Relaxed structures from a DFT study of interstitial H in amorphous InGaZnO4 (cooled at 3 K/ps)

They can include metastable forms and reference structures, such as a clean host or a free molecule. Learned potentials proposed many of the starting structures, and made any amorphous part.

A periodic cell (24 Ga, 1 H, 24 In, 96 O and 24 Zn atoms, charge -1), relaxed in r2SCAN:
169
Lattice="12.8569 0 0 0 12.8569 0 0 0 12.8569" pbc="T T T"
O 3.702 0.222 0.028
Ga 2.202 1.251 0.146
Ga 9.726 7.36 0.185
O 9.784 9.155 0.231
In 7.894 2.923 0.265
O 1.028 12.66 0.331
Zn 10.131 0.009 0.514
O 3.458 7.448 0.647
O 6.685 9.291 0.649
O 6.376 4.549 0.851
Zn 4.452 9.167 0.865
In 5.412 0.757 1.008
O 8.104 6.843 1.03
Zn 0.121 7.07 0.958
O 0.09 8.974 0.973
O 11.095 6.464 1.074
Zn 0.341 3.736 1.213
Ga 4.557 4.286 1.224
Zn 7.404 11.124 1.193
H 3.572 6.756 1.362
O 1.096 5.519 1.478
O 1.442 2.13 1.636
O 9.212 3.878 1.557
In 11.002 10.195 1.562
O 7.126 1.646 1.738
O 3.004 10.467 1.728
O 4.255 2.538 1.793
O 9.211 11.614 1.773
O 11.123 0.955 1.891
Ga 6.972 8.132 2.123
O 5.932 11.93 2.145
In 0.191 0.371 2.259
Zn 10.393 2.632 2.37
O 3.77 5.502 2.382
In 7.905 5.204 2.469
In 1.247 9.692 2.563
Ga 11.283 5.61 2.748
O 5.14 8.801 2.7
O 12.615 11.24 2.683
O 11.878 3.843 2.846
Ga 1.741 5.715 3.163
O 8.233 8.969 3.174
In 4.453 11 3.176
O 6.603 6.633 3.265
In 2.833 2.099 3.363
Zn 9.581 12.641 3.384
Ga 7.36 2.101 3.463
O 10.997 9.29 3.495
O 9.665 5.969 3.626
In 4.583 7.01 3.65
O 3.521 0.026 3.703
O 9.156 1.731 3.747
O 12.706 6.303 3.773
O 7.149 3.864 3.93
O 2.506 7.181 4.031
Zn 9.762 7.947 3.971
O 1.82 4.057 4.065
O 0.944 1.103 4.181
Ga 7.723 9.967 4.586
O 6.414 1.169 4.718
Zn 12.823 3.696 4.723
In 12.009 10.471 4.848
O 5.926 10.574 4.763
O 8.39 11.679 4.777
O 10.985 12.467 4.756
Ga 2.024 8.794 4.904
O 3.296 10.3 5.12
O 3.761 2.546 5.239
Zn 6.293 5.044 5.153
O 4.483 5.699 5.309
Zn 9.713 2.405 5.4
In 2.459 12.388 5.377
Ga 12.438 0.541 5.464
Zn 3.063 4.324 5.55
O 11.762 2.329 5.642
Zn 9.526 5.718 5.638
O 0.563 11.749 5.646
In 12.516 6.893 5.837
O 10.494 7.39 5.83
Ga 5.403 2.165 5.881
O 0.396 8.841 5.851
In 6.606 12.232 5.905
O 5.361 8.08 5.997
O 8.118 8.953 6.074
Ga 4.774 9.803 6.149
O 0.076 4.932 6.334
O 7.616 6.037 6.264
Zn 9.687 12.143 6.325
O 9.619 3.994 6.499
O 2.775 8.08 6.628
O 5.958 3.732 6.717
Ga 4.041 6.729 6.85
O 10.902 10.613 6.799
Ga 6.947 7.657 6.928
O 9.472 1.227 7.002
Zn 9.887 8.931 6.981
O 5.814 0.909 7.204
O 2.758 0.248 7.271
O 3.032 5.059 7.407
O 5.424 10.932 7.401
O 12.22 0.362 7.456
O 8.031 11.816 7.482
In 7.871 4.358 7.628
In 11.215 2.326 7.74
Ga 1.49 8.727 7.88
Zn 4.577 3.901 8.111
O 5.396 6.568 8.108
O 0.464 7.147 8.129
Ga 12.042 11.404 8.12
Zn 1.222 0.973 8.197
In 1.022 4.963 8.175
In 7.8 0.901 8.308
O 0.686 10.364 8.291
O 0.34 2.79 8.528
O 7.451 8.308 8.589
In 4.365 0.362 8.659
O 10.24 8.313 8.75
In 7.095 10.495 8.82
O 7.513 2.828 8.92
O 3.786 2.373 9.03
O 8.751 5.61 9.001
O 2.776 9.382 9.088
Ga 8.841 7.37 9.429
Zn 11.844 7.474 9.398
Ga 2.01 11.037 9.623
O 10.579 2.854 9.716
O 1.094 12.696 9.731
O 11.328 11.44 9.804
O 6.248 12.613 9.754
Ga 5.198 6.368 9.921
O 8.806 0.366 10.046
O 5.139 4.502 9.981
O 11.616 5.596 10.059
O 3.683 11.891 10.068
O 1.522 4.673 10.192
Zn 9.856 4.65 10.301
O 5.769 9.784 10.296
Zn 6.707 3.442 10.524
O 3.579 7.023 10.525
Zn 3.944 8.951 10.504
O 8.404 10.192 10.523
In 0.067 2.687 10.652
In 3.318 3.509 10.72
Ga 10.078 1.42 10.807
O 11.779 8.467 11.039
In 10.381 9.997 11.034
Ga 5.146 11.388 11.134
Ga 7.346 0.428 11.241
Ga 0.121 5.474 11.264
O 6.244 6.985 11.266
O 8.916 7.309 11.312
O 11.768 1.162 11.436
O 1.369 10.564 11.386
In 12.717 12.152 11.365
O 1.935 2.201 11.498
O 8.27 4.279 11.498
In 7.242 8.825 11.57
O 6.403 1.972 11.808
Zn 0.531 8.941 11.87
O 1.083 6.889 11.951
Ga 2.896 6.386 12.108
O 4.067 10.133 12.111
O 12.524 4.005 12.264
Zn 7.282 5.781 12.315
O 9.038 1.265 12.374
O 6.495 12.064 12.353
O 3.57 4.68 12.472
O 11.169 11.383 12.585
Zn 2.611 11.316 12.838

A periodic cell (24 Ga, 1 H, 24 In, 96 O and 24 Zn atoms, charge -1), relaxed in HSE06:
169
Lattice="12.8569 0 0 0 12.8569 0 0 0 12.8569" pbc="T T T"
O 3.706 0.238 0.033
Ga 2.205 1.259 0.144
Ga 9.72 7.362 0.193
O 9.823 9.151 0.242
In 7.882 2.923 0.267
O 1.026 12.678 0.32
Zn 10.13 0.018 0.525
O 3.466 7.441 0.646
O 6.7 9.287 0.645
O 6.364 4.547 0.845
Zn 4.439 9.172 0.868
In 5.401 0.764 1.022
O 8.102 6.845 1.028
Zn 0.111 7.069 0.951
O 0.109 8.973 0.984
O 11.089 6.46 1.074
Zn 0.345 3.736 1.222
Ga 4.548 4.28 1.223
Zn 7.394 11.134 1.191
H 3.57 6.749 1.354
O 1.076 5.521 1.501
O 1.45 2.127 1.636
O 9.181 3.868 1.567
In 11.015 10.212 1.56
O 7.104 1.658 1.744
O 3.005 10.476 1.733
O 4.241 2.535 1.802
O 9.21 11.62 1.777
O 11.136 0.973 1.88
Ga 6.967 8.137 2.125
O 5.908 11.931 2.134
In 0.188 0.378 2.244
Zn 10.382 2.634 2.38
O 3.764 5.502 2.367
In 7.888 5.205 2.459
In 1.249 9.711 2.57
Ga 11.277 5.609 2.746
O 5.135 8.801 2.7
O 12.619 11.252 2.659
O 11.865 3.847 2.853
Ga 1.71 5.719 3.183
O 6.585 6.632 3.24
O 8.214 8.966 3.191
In 4.446 11.008 3.179
In 2.822 2.085 3.37
Zn 9.569 12.634 3.402
Ga 7.362 2.11 3.466
O 10.992 9.322 3.49
O 9.654 5.982 3.6
In 4.569 6.999 3.618
O 3.504 0.014 3.728
O 9.153 1.731 3.759
O 12.688 6.293 3.79
O 7.129 3.871 3.912
Zn 9.773 7.959 3.947
O 2.503 7.179 4.026
O 1.814 4.06 4.073
O 0.921 1.116 4.155
Ga 7.714 9.965 4.6
O 6.438 1.169 4.733
Zn 12.818 3.697 4.737
In 12.015 10.468 4.848
O 5.925 10.594 4.759
O 8.387 11.669 4.801
O 10.987 12.457 4.762
Ga 2.016 8.789 4.904
O 3.302 10.296 5.136
O 3.779 2.548 5.215
Zn 6.29 5.046 5.156
O 4.485 5.721 5.296
Ga 12.444 0.535 5.446
Zn 9.725 2.388 5.423
In 2.474 12.358 5.402
Zn 3.088 4.326 5.529
Zn 9.491 5.731 5.606
O 0.573 11.753 5.606
O 11.772 2.32 5.676
In 12.5 6.893 5.842
O 10.49 7.387 5.806
O 0.382 8.826 5.835
Ga 5.409 2.158 5.88
In 6.616 12.232 5.922
O 5.357 8.09 6.017
O 8.105 8.96 6.089
Ga 4.791 9.811 6.14
O 7.598 6.047 6.274
Zn 9.693 12.129 6.338
O 0.068 4.947 6.35
O 9.571 4.008 6.452
O 2.759 8.071 6.628
O 5.955 3.728 6.709
Ga 4.038 6.735 6.84
O 10.914 10.601 6.8
Ga 6.937 7.662 6.937
O 9.49 1.216 7.028
Zn 9.89 8.916 6.973
O 5.814 0.901 7.204
O 2.778 0.256 7.267
O 12.243 0.331 7.448
O 3.031 5.055 7.39
O 5.457 10.919 7.394
O 8.03 11.824 7.503
In 7.875 4.356 7.615
In 11.243 2.258 7.768
Ga 1.5 8.715 7.896
Zn 4.583 3.915 8.111
O 5.375 6.566 8.11
O 0.469 7.146 8.139
Ga 12.054 11.379 8.123
Zn 1.233 0.952 8.204
In 1.035 4.968 8.163
In 7.807 0.901 8.319
O 0.716 10.37 8.265
O 0.341 2.772 8.548
O 7.442 8.306 8.595
In 4.372 0.383 8.67
O 10.226 8.257 8.722
In 7.104 10.486 8.822
O 7.492 2.826 8.891
O 3.8 2.381 9.04
O 8.715 5.599 9.013
O 2.767 9.373 9.11
Ga 8.824 7.359 9.434
Zn 11.832 7.461 9.404
Ga 2.017 11.032 9.633
O 10.558 2.843 9.695
O 1.103 12.686 9.742
O 11.345 11.417 9.803
O 6.243 12.629 9.758
Ga 5.2 6.366 9.921
O 5.137 4.505 9.988
O 3.696 11.887 10.049
O 8.796 0.383 10.061
O 11.611 5.597 10.086
O 1.529 4.676 10.167
Zn 9.852 4.643 10.288
O 5.786 9.797 10.303
Zn 6.721 3.445 10.511
O 3.6 7.031 10.546
Zn 3.96 8.96 10.507
O 8.419 10.167 10.516
In 0.093 2.667 10.658
In 3.32 3.521 10.713
Ga 10.072 1.436 10.815
O 11.793 8.503 11.012
In 10.384 10.003 11.049
Ga 5.154 11.396 11.128
Ga 7.334 0.442 11.241
O 6.27 6.988 11.241
Ga 0.134 5.456 11.255
O 8.925 7.326 11.316
O 11.772 1.155 11.394
O 1.371 10.571 11.393
In 12.717 12.148 11.362
O 1.957 2.208 11.494
O 8.267 4.275 11.506
In 7.244 8.825 11.568
O 6.412 1.983 11.806
Zn 0.526 8.949 11.884
O 1.083 6.87 11.953
Ga 2.897 6.387 12.11
O 4.079 10.147 12.111
O 12.558 3.985 12.253
Zn 7.278 5.781 12.317
O 6.495 12.075 12.349
O 9.049 1.285 12.381
O 3.563 4.678 12.465
O 11.167 11.393 12.58
Zn 2.621 11.33 12.838

A periodic cell (24 Ga, 24 In, 96 O and 24 Zn atoms), relaxed in r2SCAN:
168
Lattice="12.8569 0 0 0 12.8569 0 0 0 12.8569" pbc="T T T"
O 3.716 0.19 0.065
Zn 2.617 11.315 0.054
Ga 2.224 1.235 0.192
Ga 9.681 7.33 0.187
O 9.791 9.125 0.234
In 7.915 2.932 0.276
O 1.049 12.62 0.374
Zn 10.17 12.84 0.539
O 6.724 9.297 0.662
Zn 0.009 6.935 0.848
O 6.312 4.537 0.901
O 3.634 7.469 0.921
Zn 4.555 9.184 0.852
In 5.441 0.751 1.026
O 0.043 8.847 0.96
O 11.02 6.396 1.071
O 8.072 6.84 1.055
Zn 0.298 3.637 1.188
Zn 7.432 11.13 1.194
Ga 4.49 4.212 1.278
O 1.043 5.436 1.41
O 9.203 3.854 1.623
In 11.013 10.149 1.557
O 1.427 2.078 1.687
O 7.135 1.678 1.757
O 4.226 2.448 1.79
O 2.992 10.434 1.836
O 9.239 11.593 1.793
O 11.182 0.865 1.961
Ga 6.96 8.15 2.163
O 5.978 11.938 2.17
In 0.25 0.241 2.323
Zn 10.403 2.563 2.387
In 1.349 9.409 2.397
In 7.862 5.207 2.477
O 3.562 5.157 2.62
Ga 11.229 5.549 2.739
O 5.201 8.926 2.756
O 0.029 11.028 2.799
O 11.856 3.804 2.854
Ga 1.633 5.569 3.097
In 4.314 7.037 3.052
O 6.413 6.601 3.169
In 4.508 11.015 3.206
O 8.193 8.936 3.268
In 2.825 2.091 3.392
Zn 9.564 12.658 3.399
Ga 7.367 2.185 3.469
O 10.956 9.323 3.471
O 9.64 5.989 3.628
O 2.291 7.769 3.577
O 12.708 6.254 3.741
O 9.152 1.748 3.773
O 3.548 12.85 3.757
O 7.085 3.934 3.973
Zn 9.766 7.956 3.962
O 0.969 1.024 4.228
O 1.709 4.032 4.157
Ga 7.722 10.017 4.632
O 6.413 1.241 4.709
O 11.009 12.464 4.741
Zn 12.749 3.706 4.792
In 11.992 10.503 4.822
O 5.93 10.653 4.844
O 8.403 11.721 4.801
Zn 6.146 5.325 4.988
O 4.297 6.015 5.14
O 3.779 2.616 5.195
Ga 2.199 8.708 5.2
O 3.266 10.241 5.179
Zn 9.69 2.448 5.429
O 0.398 8.836 5.397
In 2.423 12.399 5.394
Ga 12.437 0.527 5.517
Zn 3.134 4.417 5.46
Zn 9.478 5.766 5.639
O 11.747 2.315 5.685
O 0.553 11.719 5.735
In 12.492 6.93 5.803
O 10.48 7.438 5.827
Ga 5.431 2.289 5.856
In 6.637 12.355 5.919
O 7.542 6.166 6.2
O 8.113 9.063 6.156
Ga 4.816 9.953 6.235
O 5.302 8.224 6.321
O 12.825 4.98 6.366
Zn 9.71 12.144 6.366
O 9.509 4.046 6.464
O 5.846 3.915 6.641
O 2.639 7.901 6.778
O 10.945 10.616 6.816
Ga 4.102 6.723 6.884
O 9.493 1.236 7.013
Ga 6.973 7.762 6.977
Zn 9.898 8.968 7.019
O 5.858 1.051 7.208
O 2.777 0.266 7.269
O 3.033 5.047 7.361
O 12.231 0.343 7.494
O 5.373 11.15 7.459
O 8.032 11.875 7.506
In 7.746 4.47 7.562
In 11.223 2.282 7.787
In 1.034 4.926 8.133
O 0.408 7.157 8.137
Ga 12.128 11.37 8.137
Zn 1.265 0.979 8.224
Zn 4.554 3.918 8.151
O 5.379 6.431 8.189
Ga 1.552 8.617 8.18
In 7.821 0.985 8.325
O 0.772 10.293 8.29
O 0.352 2.768 8.523
In 4.41 0.372 8.623
O 7.421 8.356 8.661
O 10.215 8.335 8.787
O 7.476 2.921 8.869
In 7.106 10.587 8.88
O 8.751 5.625 8.962
O 3.777 2.375 9.058
O 2.862 9.348 9.223
Ga 8.807 7.37 9.437
Zn 11.777 7.419 9.421
O 10.601 2.862 9.748
Ga 2.076 11.038 9.672
O 1.089 12.643 9.716
O 11.389 11.371 9.819
O 6.277 12.642 9.773
Ga 5.152 6.343 10.007
O 8.825 0.43 10.059
O 5.112 4.481 10.077
O 11.638 5.578 10.095
O 3.706 11.934 10.075
O 1.532 4.643 10.15
Zn 9.842 4.66 10.281
O 5.783 9.836 10.349
Zn 6.726 3.456 10.525
O 8.427 10.259 10.569
In 0.09 2.678 10.652
O 3.6 7.03 10.738
Zn 4.019 8.925 10.664
In 3.313 3.517 10.772
Ga 10.111 1.439 10.854
In 10.404 9.947 11.032
O 11.82 8.433 11.053
Ga 0.203 5.463 11.248
Ga 5.149 11.447 11.165
Ga 7.374 0.442 11.256
O 6.28 7.004 11.268
O 8.935 7.342 11.305
O 11.808 1.135 11.44
O 1.4 10.537 11.424
In 12.74 12.119 11.381
O 1.943 2.183 11.542
O 8.264 4.315 11.528
In 7.276 8.845 11.572
O 6.449 1.986 11.815
Zn 0.598 8.879 11.832
O 1.157 6.876 11.997
O 12.543 3.996 12.245
O 4.09 10.212 12.18
O 9.095 1.27 12.425
Zn 7.189 5.763 12.371
Ga 2.997 6.451 12.417
O 6.516 12.097 12.381
O 3.539 4.665 12.564
O 11.218 11.345 12.631
